Relaxed point defects in BiVO4 (Pbcn)

Each is one defect in a periodic cell, named by the atoms that it adds and removes. Nearby atoms may have rearranged, and its site needn't be the most stable one. Unless it was free, the lattice is the bulk crystal's, which may come from another functional.

One interstitial Bi atom (Bi17O64V16, charge +5), loosely relaxed in r2SCAN:
97
Lattice="0 0 -10.6134 10.0459 0 -5.3067 0 -11.9791 0" pbc="T T T"
V 7.541 -1.155 -14.576
O 6.241 -6.246 -13.854
O 6.363 -0.223 -13.639
O 9.296 -8.174 -13.535
O 8.323 -2.232 -13.515
O 6.773 -9.6 -13.071
O 5.778 -3.598 -13.04
O 8.849 -11.472 -12.765
O 8.692 -5.429 -12.841
Bi 7.489 -7.236 -12.391
V 7.451 -10.72 -12.026
V 5.02 -4.678 -11.962
Bi 5.023 -1.443 -11.966
V 10.006 -4.738 -11.894
O 6.222 -11.561 -11.089
O 6.287 -5.522 -11.092
O 1.24 -11.612 -11.021
O 1.237 -5.556 -10.989
O 3.281 -9.713 -10.912
O 4.219 -3.65 -10.867
O 8.203 -9.65 -10.778
O 9.274 -3.706 -10.776
O 0.794 -8.25 -10.389
O 6.792 -2.34 -10.384
O 8.626 -6.672 -10.256
O 1.702 -2.381 -10.31
O 5.687 -8.248 -10.245
O 3.675 -6.426 -10.237
O 3.755 -0.462 -10.234
O 8.842 -0.43 -10.138
Bi 4.875 -10.708 -9.367
Bi 2.45 -4.46 -9.407
Bi 0.036 -10.548 -9.296
Bi 7.522 -8.266 -9.328
V 0.098 -7.153 -9.303
Bi 7.519 -4.426 -9.303
V 2.469 -1.266 -9.257
V 7.532 -1.272 -9.283
V 4.708 -7.143 -9.074
O 9.344 -8.252 -8.375
O 6.433 -6.675 -8.359
O 1.186 -0.398 -8.38
O 6.24 -0.394 -8.447
O 3.964 -8.412 -8.287
O 1.323 -6.351 -8.324
O 3.236 -2.306 -8.189
O 8.251 -2.345 -8.18
O 6.827 -9.62 -7.853
O 5.778 -3.722 -7.824
O 1.665 -9.68 -7.667
O 4.048 -5.863 -7.726
O 3.719 -11.648 -7.597
O 0.843 -3.716 -7.586
O 8.818 -11.573 -7.499
O 8.76 -5.533 -7.493
V 2.503 -10.755 -6.656
Bi 2.506 -7.528 -6.654
V 5.041 -4.738 -6.694
Bi 5.023 -1.404 -6.662
V 7.573 -10.699 -6.632
V 10.013 -4.685 -6.598
Bi 0.004 -1.406 -6.6
Bi 10.038 -1.445 -6.588
Bi 7.58 -7.214 -6.243
O 6.232 -11.484 -5.822
O 6.358 -5.435 -5.76
O 1.304 -11.64 -5.688
O 4.182 -3.694 -5.696
O 3.344 -9.698 -5.634
O 8.284 -9.633 -5.558
O 0.952 -5.867 -5.562
O 9.255 -3.575 -5.548
O 5.739 -8.191 -5.107
O 1.768 -2.294 -5.064
O 1.033 -8.422 -5.018
O 3.693 -6.333 -4.967
O 6.709 -2.204 -5.011
O 3.864 -0.437 -4.888
O 8.781 -0.315 -4.89
O 8.822 -6.219 -4.765
V 0.301 -7.15 -4.226
Bi 4.981 -10.554 -4.014
V 4.917 -7.169 -4.024
Bi 7.513 -4.277 -3.98
V 2.556 -1.266 -3.998
Bi 0.132 -10.714 -3.934
Bi 2.547 -4.459 -3.85
O 1.336 -6.45 -3.052
O 1.28 -0.43 -3.041
O 4.212 -8.251 -2.925
O 3.29 -2.396 -2.939
O 1.736 -9.697 -2.412
O 0.79 -3.685 -2.394
O 3.777 -11.63 -2.282
O 3.749 -5.551 -2.264
V 2.503 -10.79 -1.358
Bi 2.519 -7.529 -1.352

One interstitial Bi atom (Bi17O64V16, charge +3), loosely relaxed in r2SCAN:
97
Lattice="0 0 -10.6134 10.0459 0 -5.3067 0 -11.9791 0" pbc="T T T"
V 7.534 -1.183 -14.588
O 6.306 -6.305 -13.823
O 6.288 -0.318 -13.663
O 9.305 -8.206 -13.527
O 8.317 -2.269 -13.538
O 6.773 -9.63 -13.137
O 5.782 -3.62 -13.044
O 8.793 -11.597 -12.875
O 8.738 -5.47 -12.838
Bi 7.562 -7.257 -12.336
V 7.46 -10.746 -12.074
Bi 5.008 -1.431 -11.977
V 5.038 -4.687 -11.942
V 10.042 -4.72 -11.874
Bi 10.037 -1.409 -11.925
O 6.215 -11.536 -11.096
O 6.325 -5.53 -11.087
O 1.211 -11.601 -11.039
O 8.293 -9.714 -10.965
O 1.21 -5.596 -11.025
O 4.244 -3.654 -10.858
O 3.23 -9.717 -10.849
O 9.271 -3.696 -10.766
O 0.778 -8.267 -10.392
O 1.702 -2.34 -10.365
O 6.809 -2.337 -10.398
O 5.496 -8.244 -10.318
O 8.769 -6.557 -10.197
O 3.623 -6.325 -10.21
O 3.745 -0.434 -10.222
O 8.836 -0.419 -10.14
Bi 4.853 -10.696 -9.347
Bi 0.026 -10.57 -9.302
Bi 7.528 -8.366 -9.324
V 0.072 -7.181 -9.319
Bi 2.479 -4.525 -9.341
Bi 7.528 -4.464 -9.311
V 2.458 -1.277 -9.283
V 7.529 -1.268 -9.291
V 4.759 -7.175 -9.162
O 6.219 -0.412 -8.455
O 6.295 -6.582 -8.4
O 1.291 -6.347 -8.358
O 1.184 -0.42 -8.387
O 9.531 -8.231 -8.274
O 4.065 -8.34 -8.164
O 3.235 -2.317 -8.214
O 8.248 -2.33 -8.177
O 5.774 -3.701 -7.826
O 1.71 -9.68 -7.7
O 6.773 -9.689 -7.665
O 3.851 -5.68 -7.668
O 3.741 -11.626 -7.56
O 0.798 -3.664 -7.597
O 8.826 -11.548 -7.503
O 8.745 -5.548 -7.505
V 5.012 -4.716 -6.708
Bi 5.016 -1.406 -6.662
V 2.502 -10.733 -6.643
Bi 2.505 -7.447 -6.643
V 10.018 -4.694 -6.638
Bi 10.035 -1.439 -6.613
V 7.58 -10.737 -6.547
Bi 7.517 -7.241 -6.282
O 6.332 -5.466 -5.763
O 1.265 -11.626 -5.721
O 6.248 -11.574 -5.742
O 4.221 -3.653 -5.674
O 3.292 -9.685 -5.578
O 1.16 -5.677 -5.604
O 9.262 -3.616 -5.552
O 8.284 -9.643 -5.473
O 0.924 -8.34 -5.119
O 5.746 -8.214 -5.093
O 1.771 -2.316 -5.057
O 6.74 -2.253 -5.031
O 3.738 -6.328 -4.934
O 3.83 -0.43 -4.891
O 8.773 -0.335 -4.923
O 8.768 -6.289 -4.785
V 0.246 -7.169 -4.121
Bi 4.976 -10.568 -3.997
V 4.954 -7.185 -3.993
Bi 7.529 -4.322 -3.99
V 2.549 -1.275 -3.992
Bi 0.149 -10.698 -3.942
Bi 2.545 -4.527 -3.935
O 1.408 -6.343 -3.076
O 1.263 -0.422 -3.059
O 4.236 -8.263 -2.915
O 3.298 -2.335 -2.902
O 1.774 -9.71 -2.441
O 0.767 -3.666 -2.418
O 3.791 -11.604 -2.249
O 3.805 -5.595 -2.25
V 2.5 -10.768 -1.339
Bi 2.522 -7.404 -1.342

One interstitial Bi atom (Bi17O64V16, charge +4, atomic moments summing to 0.9 μB), loosely relaxed in r2SCAN:
97
Lattice="0 0 -10.6134 10.0459 0 -5.3067 0 -11.9791 0" pbc="T T T"
V 7.535 -1.169 -14.589
O 6.273 -6.27 -13.833
O 6.324 -0.277 -13.652
O 9.297 -8.196 -13.532
O 8.326 -2.247 -13.539
O 6.766 -9.617 -13.099
O 5.787 -3.61 -13.036
O 8.822 -11.528 -12.816
O 8.717 -5.453 -12.843
Bi 7.524 -7.239 -12.359
V 7.454 -10.731 -12.046
V 5.031 -4.688 -11.953
Bi 5.016 -1.446 -11.973
V 10.026 -4.732 -11.881
O 6.219 -11.548 -11.09
O 6.301 -5.54 -11.088
O 1.226 -11.607 -11.03
O 1.225 -5.58 -11.022
O 3.256 -9.713 -10.876
O 8.247 -9.675 -10.867
O 4.237 -3.659 -10.86
O 9.269 -3.703 -10.772
O 0.787 -8.253 -10.388
O 6.799 -2.33 -10.396
O 5.582 -8.247 -10.283
O 1.705 -2.358 -10.349
O 8.712 -6.611 -10.229
O 3.636 -6.375 -10.214
O 3.751 -0.449 -10.229
O 8.84 -0.42 -10.139
Bi 4.86 -10.708 -9.352
Bi 2.471 -4.512 -9.374
Bi 0.033 -10.565 -9.291
Bi 7.527 -8.311 -9.314
V 0.078 -7.169 -9.308
Bi 7.523 -4.433 -9.297
V 2.463 -1.277 -9.275
V 7.531 -1.265 -9.29
V 4.746 -7.168 -9.125
O 6.349 -6.617 -8.376
O 1.179 -0.419 -8.387
O 6.229 -0.404 -8.449
O 9.458 -8.242 -8.321
O 1.295 -6.34 -8.34
O 4.033 -8.369 -8.201
O 3.237 -2.317 -8.208
O 8.25 -2.34 -8.187
O 6.802 -9.66 -7.75
O 5.784 -3.708 -7.821
O 1.694 -9.682 -7.691
O 3.931 -5.751 -7.713
O 3.727 -11.64 -7.577
O 0.823 -3.686 -7.582
O 8.825 -11.559 -7.503
O 8.746 -5.535 -7.507
V 5.023 -4.729 -6.708
Bi 5.016 -1.41 -6.665
V 2.505 -10.739 -6.647
V 7.586 -10.722 -6.577
Bi 2.504 -7.471 -6.647
V 10.018 -4.69 -6.629
Bi 0.001 -1.413 -6.607
Bi 10.043 -1.443 -6.603
Bi 7.538 -7.231 -6.261
O 6.239 -11.526 -5.779
O 6.334 -5.459 -5.758
O 1.285 -11.632 -5.708
O 4.191 -3.677 -5.697
O 3.317 -9.688 -5.601
O 1.072 -5.756 -5.573
O 9.264 -3.601 -5.554
O 8.29 -9.632 -5.514
O 0.971 -8.374 -5.087
O 5.752 -8.206 -5.088
O 1.768 -2.308 -5.06
O 3.718 -6.333 -4.952
O 6.723 -2.232 -5.026
O 3.847 -0.436 -4.89
O 8.767 -0.315 -4.915
O 8.789 -6.259 -4.779
V 0.265 -7.167 -4.167
Bi 4.981 -10.563 -4.004
V 4.938 -7.175 -4.003
Bi 7.523 -4.303 -3.986
V 2.556 -1.275 -3.992
Bi 0.147 -10.709 -3.939
Bi 2.538 -4.509 -3.901
O 1.378 -6.385 -3.072
O 1.272 -0.429 -3.05
O 4.225 -8.251 -2.915
O 3.298 -2.367 -2.92
O 1.757 -9.702 -2.426
O 0.775 -3.673 -2.417
O 3.782 -11.617 -2.265
O 3.776 -5.574 -2.255
V 2.503 -10.776 -1.347
Bi 2.512 -7.457 -1.342

One interstitial Bi atom (Bi17O64V16, charge +2, atomic moments summing to 0.9 μB), loosely relaxed in r2SCAN:
97
Lattice="0 0 -10.6134 10.0459 0 -5.3067 0 -11.9791 0" pbc="T T T"
V 7.534 -1.177 -14.591
O 6.305 -6.302 -13.813
O 6.292 -0.319 -13.651
O 9.303 -8.204 -13.533
O 8.324 -2.27 -13.548
O 6.756 -9.626 -13.145
O 5.791 -3.616 -13.04
O 8.806 -11.606 -12.892
O 8.739 -5.476 -12.841
Bi 7.562 -7.281 -12.336
V 7.46 -10.759 -12.095
Bi 5.021 -1.419 -11.968
V 5.04 -4.687 -11.945
V 10.041 -4.723 -11.88
Bi 10.036 -1.402 -11.934
O 6.213 -11.537 -11.083
O 6.32 -5.53 -11.087
O 1.214 -11.597 -11.038
O 8.3 -9.719 -10.985
O 1.206 -5.594 -11.02
O 4.245 -3.653 -10.861
O 3.237 -9.714 -10.849
O 9.269 -3.701 -10.771
O 0.788 -8.265 -10.391
O 1.704 -2.335 -10.368
O 6.806 -2.333 -10.397
O 5.505 -8.228 -10.326
O 8.757 -6.56 -10.195
O 3.621 -6.324 -10.215
O 3.748 -0.431 -10.219
O 8.838 -0.422 -10.149
Bi 4.869 -10.691 -9.34
Bi 0.024 -10.551 -9.297
Bi 7.532 -8.41 -9.317
V 0.074 -7.173 -9.323
Bi 2.48 -4.534 -9.334
Bi 7.527 -4.487 -9.303
V 2.464 -1.278 -9.283
V 7.53 -1.263 -9.292
V 4.765 -7.168 -9.159
O 6.302 -6.579 -8.4
O 1.189 -0.421 -8.391
O 6.217 -0.419 -8.445
O 9.526 -8.224 -8.264
O 1.289 -6.34 -8.349
O 4.079 -8.341 -8.159
O 3.242 -2.323 -8.217
O 8.252 -2.329 -8.183
O 5.781 -3.705 -7.822
O 1.706 -9.683 -7.707
O 3.853 -5.679 -7.678
O 3.742 -11.634 -7.562
O 6.763 -9.698 -7.639
O 0.798 -3.661 -7.601
O 8.829 -11.545 -7.515
O 8.741 -5.537 -7.505
V 5.013 -4.721 -6.706
Bi 5.017 -1.4 -6.652
V 2.504 -10.735 -6.644
Bi 2.499 -7.473 -6.635
V 10.017 -4.692 -6.638
Bi 10.03 -1.424 -6.621
V 7.583 -10.746 -6.525
Bi 7.508 -7.27 -6.283
O 6.329 -5.469 -5.76
O 1.267 -11.632 -5.721
O 6.242 -11.582 -5.72
O 4.213 -3.655 -5.677
O 3.3 -9.683 -5.578
O 1.159 -5.673 -5.607
O 9.261 -3.613 -5.551
O 8.299 -9.635 -5.467
O 0.916 -8.339 -5.128
O 5.746 -8.208 -5.083
O 1.766 -2.323 -5.054
O 6.734 -2.257 -5.025
O 3.731 -6.324 -4.944
O 3.825 -0.427 -4.889
O 8.768 -0.331 -4.937
O 8.767 -6.29 -4.797
V 0.239 -7.161 -4.116
Bi 0.139 -10.687 -3.952
Bi 4.983 -10.541 -3.996
V 4.944 -7.174 -3.984
Bi 7.529 -4.332 -3.991
V 2.546 -1.276 -3.992
Bi 2.539 -4.53 -3.944
O 1.403 -6.331 -3.068
O 1.261 -0.423 -3.062
O 4.223 -8.26 -2.908
O 3.302 -2.335 -2.904
O 1.773 -9.708 -2.438
O 0.767 -3.66 -2.414
O 3.809 -5.591 -2.257
O 3.79 -11.601 -2.249
V 2.502 -10.764 -1.338
Bi 2.517 -7.403 -1.344

O in place of one V atom (Bi16O65V15, charge +1), loosely relaxed in r2SCAN:
96
Lattice="0 0 -10.6134 10.0459 0 -5.3067 0 -11.9791 0" pbc="T T T"
Bi 10.043 -10.747 -14.609
O 10.029 -7.546 -14.606
O 9.296 -8.288 -13.81
O 6.304 -6.369 -13.728
O 6.254 -0.407 -13.719
O 8.267 -2.32 -13.498
O 6.846 -9.649 -13.084
O 5.735 -3.627 -13.057
O 8.833 -11.587 -12.853
O 8.708 -5.565 -12.843
V 7.55 -10.697 -11.96
V 2.502 -10.703 -11.924
Bi 7.456 -7.315 -11.886
V 5.026 -4.66 -11.947
Bi 10.04 -1.451 -11.946
Bi 5.037 -1.366 -11.948
O 1.227 -11.616 -11.055
O 6.258 -11.537 -11.072
O 6.324 -5.545 -11.071
O 1.318 -5.587 -11.011
O 8.313 -9.642 -10.887
O 3.185 -9.654 -10.788
O 9.336 -3.798 -10.847
O 4.318 -3.618 -10.846
O 5.761 -8.246 -10.402
O 1.786 -2.328 -10.403
O 6.837 -2.292 -10.434
O 8.738 -6.427 -10.19
O 3.802 -0.4 -10.174
O 8.82 -0.385 -10.193
O 0.702 -8.276 -10.12
O 3.72 -6.387 -10.139
Bi 5.024 -10.585 -9.269
V 10.043 -7.268 -9.289
V 5.017 -7.232 -9.255
Bi 7.594 -4.568 -9.301
V 2.531 -1.29 -9.302
V 7.549 -1.259 -9.304
Bi 2.451 -4.654 -9.233
O 6.313 -6.351 -8.432
O 1.22 -0.464 -8.384
O 6.243 -0.432 -8.421
O 4.299 -8.309 -8.162
O 9.299 -8.314 -8.195
O 3.286 -2.312 -8.193
O 8.327 -2.335 -8.237
O 1.266 -6.135 -8.024
O 6.796 -9.715 -7.748
O 1.698 -9.638 -7.683
O 0.719 -3.598 -7.723
O 5.808 -3.636 -7.712
O 8.821 -11.618 -7.55
O 8.726 -5.546 -7.605
O 3.787 -11.541 -7.526
O 3.822 -5.625 -7.528
V 0.043 -4.791 -6.718
V 2.494 -10.711 -6.62
V 7.56 -10.735 -6.645
Bi 7.535 -7.353 -6.644
Bi 2.498 -7.34 -6.625
V 5.021 -4.686 -6.629
Bi 5.03 -1.413 -6.649
V 9.982 -4.808 -6.501
O 1.238 -11.625 -5.743
O 6.273 -11.58 -5.745
O 6.245 -5.597 -5.737
O 1.325 -5.535 -5.654
O 8.344 -9.683 -5.564
O 3.233 -9.71 -5.487
O 4.219 -3.66 -5.549
O 9.318 -3.613 -5.502
O 8.782 -6.167 -5.202
O 0.741 -8.29 -5.103
O 5.741 -8.3 -5.071
O 1.729 -2.329 -5.085
O 6.768 -2.335 -5.092
O 8.834 -0.467 -4.902
O 3.809 -0.424 -4.867
O 3.707 -6.376 -4.827
Bi 0.006 -10.603 -3.978
Bi 5.032 -10.582 -3.995
V 5.01 -7.24 -3.983
Bi 7.599 -4.66 -4.028
V 2.497 -1.263 -4.014
V 7.519 -1.295 -3.995
Bi 2.439 -4.57 -3.911
O 1.291 -6.435 -3.072
O 1.234 -0.4 -3.1
O 3.215 -2.318 -2.898
O 4.274 -8.264 -2.842
O 1.719 -9.653 -2.377
O 0.726 -3.8 -2.368
O 3.802 -11.526 -2.207
O 3.714 -5.554 -2.191
Bi 2.576 -7.334 -1.365
Bi 0.018 -1.469 -1.362

O in place of one V atom (Bi16O65V15, charge +3), loosely relaxed in r2SCAN:
96
Lattice="0 0 -10.6134 10.0459 0 -5.3067 0 -11.9791 0" pbc="T T T"
V 7.534 -1.33 -14.565
O 9.428 -8.504 -13.665
O 6.235 -6.335 -13.712
O 6.26 -0.398 -13.738
O 8.248 -2.332 -13.416
O 6.806 -9.625 -13.055
O 5.778 -3.641 -13.095
O 8.878 -11.51 -12.855
O 8.724 -5.625 -12.858
V 5.038 -4.677 -11.99
Bi 5.041 -1.432 -11.992
V 7.534 -10.655 -11.947
Bi 7.439 -7.301 -11.869
Bi 10.018 -1.59 -11.875
O 6.23 -11.515 -11.1
O 1.262 -5.675 -11.083
O 6.29 -5.567 -11.034
O 1.196 -11.526 -10.92
O 8.268 -9.606 -10.854
O 9.32 -3.778 -10.91
O 4.322 -3.612 -10.92
O 3.255 -9.663 -10.85
O 1.774 -2.286 -10.456
O 5.717 -8.284 -10.387
O 6.827 -2.274 -10.437
O 3.699 -6.418 -10.182
O 8.733 -6.403 -10.171
O 3.786 -0.393 -10.223
O 8.787 -0.334 -10.185
O 0.757 -8.518 -10.036
Bi 4.948 -10.639 -9.382
Bi 7.599 -4.458 -9.392
V 4.961 -7.281 -9.258
Bi 2.396 -4.726 -9.29
V 2.536 -1.313 -9.313
V 7.523 -1.217 -9.308
Bi 0.06 -10.851 -9.189
O 0.039 -7.797 -9.229
V 9.978 -7.182 -9.183
O 6.23 -0.374 -8.454
O 6.361 -6.499 -8.36
O 1.202 -0.55 -8.333
O 4.193 -8.352 -8.231
O 3.293 -2.355 -8.249
O 8.316 -2.27 -8.229
O 1.257 -6.176 -8.126
O 1.579 -9.858 -7.85
O 9.219 -8.106 -7.939
O 5.789 -3.631 -7.8
O 0.717 -3.601 -7.748
O 3.723 -11.652 -7.568
O 3.829 -5.646 -7.598
O 8.73 -5.482 -7.619
O 8.768 -11.508 -7.443
O 7.013 -9.341 -7.346
V 0.054 -4.816 -6.768
V 2.461 -10.798 -6.661
Bi 7.474 -7.253 -6.714
V 5.003 -4.648 -6.708
Bi 5.052 -1.398 -6.668
Bi 2.472 -7.248 -6.644
V 7.693 -10.627 -6.41
O 6.337 -11.531 -5.781
O 6.255 -5.518 -5.799
O 1.244 -11.617 -5.663
O 3.22 -9.712 -5.653
O 1.307 -5.534 -5.675
O 4.205 -3.592 -5.653
O 9.354 -3.736 -5.524
O 5.887 -8.147 -5.245
O 8.549 -9.873 -5.115
O 8.564 -6.558 -5.117
O 6.819 -2.342 -5.09
O 1.71 -2.281 -5.033
O 0.67 -8.31 -4.875
O 3.754 -6.295 -4.896
O 3.808 -0.387 -4.894
O 8.888 -0.512 -4.812
V 5.049 -7.195 -4.09
Bi 7.6 -4.726 -4.062
Bi 0.008 -10.593 -3.984
Bi 5.014 -10.597 -3.975
Bi 2.509 -4.506 -4.019
V 2.501 -1.195 -3.983
O 4.294 -8.303 -3.061
O 1.245 -6.276 -3.076
O 1.236 -0.359 -2.999
O 3.273 -2.235 -2.909
O 1.705 -9.641 -2.368
O 0.771 -3.625 -2.384
O 3.784 -11.503 -2.252
O 3.713 -5.546 -2.221
Bi 2.573 -7.27 -1.431
V 0.018 -4.759 -1.362
V 2.491 -10.694 -1.327
Bi 0.014 -1.527 -1.334

O in place of one V atom (Bi16O65V15, charge -1), loosely relaxed in r2SCAN:
96
Lattice="0 0 -10.6134 10.0459 0 -5.3067 0 -11.9791 0" pbc="T T T"
Bi 10.024 -10.752 -14.601
O 10.036 -7.553 -14.606
O 9.314 -8.292 -13.793
O 6.32 -6.397 -13.751
O 6.228 -0.422 -13.718
O 8.269 -2.331 -13.485
O 6.846 -9.664 -13.107
O 5.706 -3.617 -13.055
O 8.745 -5.595 -12.858
O 8.791 -11.632 -12.841
V 7.538 -10.706 -11.97
V 2.489 -10.703 -11.917
Bi 7.474 -7.323 -11.914
V 5.021 -4.662 -11.943
Bi 10.022 -1.484 -11.94
Bi 5.014 -1.38 -11.944
O 1.217 -11.614 -11.053
O 6.237 -11.516 -11.071
O 6.329 -5.564 -11.111
O 1.31 -5.58 -11.042
O 8.332 -9.655 -10.908
O 9.328 -3.79 -10.899
O 3.186 -9.662 -10.777
O 4.329 -3.62 -10.83
O 5.774 -8.268 -10.416
O 1.772 -2.325 -10.399
O 6.823 -2.272 -10.433
O 8.729 -6.435 -10.206
O 3.784 -0.403 -10.168
O 8.804 -0.38 -10.179
O 0.694 -8.295 -10.125
O 3.734 -6.388 -10.142
Bi 5.009 -10.566 -9.269
Bi 10.025 -10.602 -9.305
V 5.035 -7.241 -9.277
Bi 7.598 -4.567 -9.342
V 2.523 -1.301 -9.289
V 7.535 -1.252 -9.291
Bi 2.429 -4.685 -9.229
O 6.312 -6.345 -8.459
O 1.212 -0.487 -8.376
O 6.223 -0.431 -8.42
O 4.311 -8.311 -8.189
O 9.307 -8.293 -8.195
O 3.292 -2.319 -8.183
O 8.315 -2.327 -8.231
O 1.303 -6.172 -8.08
O 6.803 -9.714 -7.786
O 1.702 -9.652 -7.684
O 8.76 -5.572 -7.664
O 0.742 -3.601 -7.73
O 5.807 -3.61 -7.708
O 8.8 -11.623 -7.538
O 3.767 -11.547 -7.524
O 3.813 -5.589 -7.515
V 7.548 -10.716 -6.655
Bi 7.56 -7.309 -6.654
V 0.067 -4.803 -6.735
V 2.478 -10.709 -6.614
Bi 2.49 -7.311 -6.636
V 5.023 -4.659 -6.634
Bi 10.037 -1.486 -6.647
Bi 5.015 -1.417 -6.645
V 9.984 -4.798 -6.549
O 6.241 -5.584 -5.761
O 1.207 -11.603 -5.742
O 6.252 -11.545 -5.748
O 8.344 -9.667 -5.584
O 1.29 -5.568 -5.617
O 4.228 -3.614 -5.56
O 9.299 -3.599 -5.554
O 3.234 -9.713 -5.478
O 8.756 -6.164 -5.208
O 0.725 -8.298 -5.092
O 5.724 -8.316 -5.086
O 6.751 -2.326 -5.081
O 1.723 -2.323 -5.043
O 8.81 -0.483 -4.896
O 3.79 -0.419 -4.854
O 3.743 -6.34 -4.817
Bi 7.624 -4.684 -4.053
Bi 5.016 -10.567 -4.011
V 0 -7.252 -3.99
V 5.01 -7.245 -3.997
V 2.493 -1.253 -3.973
V 7.508 -1.305 -3.975
Bi 2.457 -4.575 -3.942
O 1.325 -6.448 -3.078
O 1.217 -0.383 -3.098
O 4.261 -8.267 -2.855
O 3.215 -2.271 -2.833
O 1.713 -9.648 -2.369
O 0.715 -3.783 -2.387
O 3.784 -11.525 -2.202
O 3.726 -5.569 -2.171
Bi 2.574 -7.325 -1.37

O in place of one V atom (Bi16O65V15, charge -3), loosely relaxed in r2SCAN:
96
Lattice="0 0 -10.6134 10.0459 0 -5.3067 0 -11.9791 0" pbc="T T T"
O 9.883 -7.108 -15.14
Bi 9.987 -9.932 -14.341
O 6.37 -6.451 -13.842
O 6.228 -0.414 -13.723
O 8.289 -2.303 -13.567
O 5.81 -3.689 -13.177
O 6.754 -9.705 -13.021
O 9.351 -8.49 -13.016
O 8.721 -5.519 -12.915
O 8.791 -11.555 -12.793
Bi 7.697 -7.522 -12.117
V 5.045 -4.7 -11.997
Bi 10.022 -1.396 -12.022
V 2.478 -10.732 -11.86
V 7.51 -10.737 -11.891
Bi 4.99 -1.386 -11.94
Bi 2.461 -7.351 -11.815
O 1.305 -11.73 -11.063
O 6.263 -5.546 -11.122
O 1.461 -5.425 -11.086
O 6.21 -11.602 -11.048
O 9.368 -3.868 -10.899
O 4.296 -3.622 -10.941
O 3.143 -9.685 -10.69
O 8.175 -9.687 -10.745
O 6.824 -2.308 -10.501
O 5.654 -8.383 -10.406
O 0.659 -8.14 -10.431
O 1.725 -2.346 -10.326
O 8.751 -6.498 -10.245
O 3.798 -0.423 -10.155
O 3.665 -6.446 -10.07
O 8.761 -0.338 -10.147
Bi 7.644 -4.61 -9.46
Bi 4.991 -10.564 -9.256
V 5.016 -7.313 -9.283
V 10.042 -7.234 -9.273
V 2.485 -1.269 -9.265
V 7.512 -1.286 -9.331
Bi 10.017 -10.589 -9.243
Bi 2.473 -4.627 -9.23
O 6.364 -6.44 -8.534
O 6.221 -0.483 -8.413
O 8.303 -2.328 -8.274
O 1.257 -0.463 -8.31
O 9.242 -8.286 -8.189
O 3.303 -2.291 -8.177
O 4.363 -8.365 -8.131
O 1.296 -5.988 -7.986
O 0.724 -3.51 -7.754
O 6.82 -9.766 -7.708
O 1.826 -9.639 -7.726
O 8.724 -5.546 -7.69
O 5.791 -3.615 -7.743
O 3.811 -11.556 -7.485
O 8.869 -11.548 -7.458
O 3.896 -5.651 -7.497
Bi 7.511 -7.428 -6.804
V 0.112 -4.802 -6.83
Bi 4.993 -1.459 -6.674
V 2.505 -10.727 -6.602
Bi 2.441 -7.246 -6.621
V 10.029 -4.798 -6.639
V 5.089 -4.69 -6.639
V 7.564 -10.738 -6.535
O 1.178 -11.557 -5.759
O 6.38 -5.56 -5.802
O 6.242 -11.596 -5.729
O 9.294 -3.712 -5.584
O 3.219 -9.729 -5.459
O 8.22 -9.6 -5.462
O 9.148 -6.434 -5.55
O 1.252 -5.61 -5.543
O 4.28 -3.675 -5.549
O 5.686 -8.358 -5.115
O 1.749 -2.351 -5.1
O 6.736 -2.363 -5.091
O 0.782 -8.319 -4.977
O 8.718 -0.427 -4.96
O 3.742 -0.411 -4.861
O 3.734 -6.392 -4.82
Bi 4.992 -10.553 -3.951
V 5.004 -7.301 -3.991
V 2.47 -1.284 -4.002
V 7.495 -1.255 -4.043
Bi 2.442 -4.608 -3.911
Bi 7.448 -4.499 -3.937
O 1.181 -0.42 -3.142
O 1.249 -6.402 -2.975
O 4.29 -8.365 -2.881
O 3.217 -2.285 -2.86
O 0.709 -3.745 -2.478
O 1.668 -9.702 -2.317
O 3.796 -11.515 -2.17
O 3.799 -5.65 -2.19
Bi 0.004 -1.386 -1.271
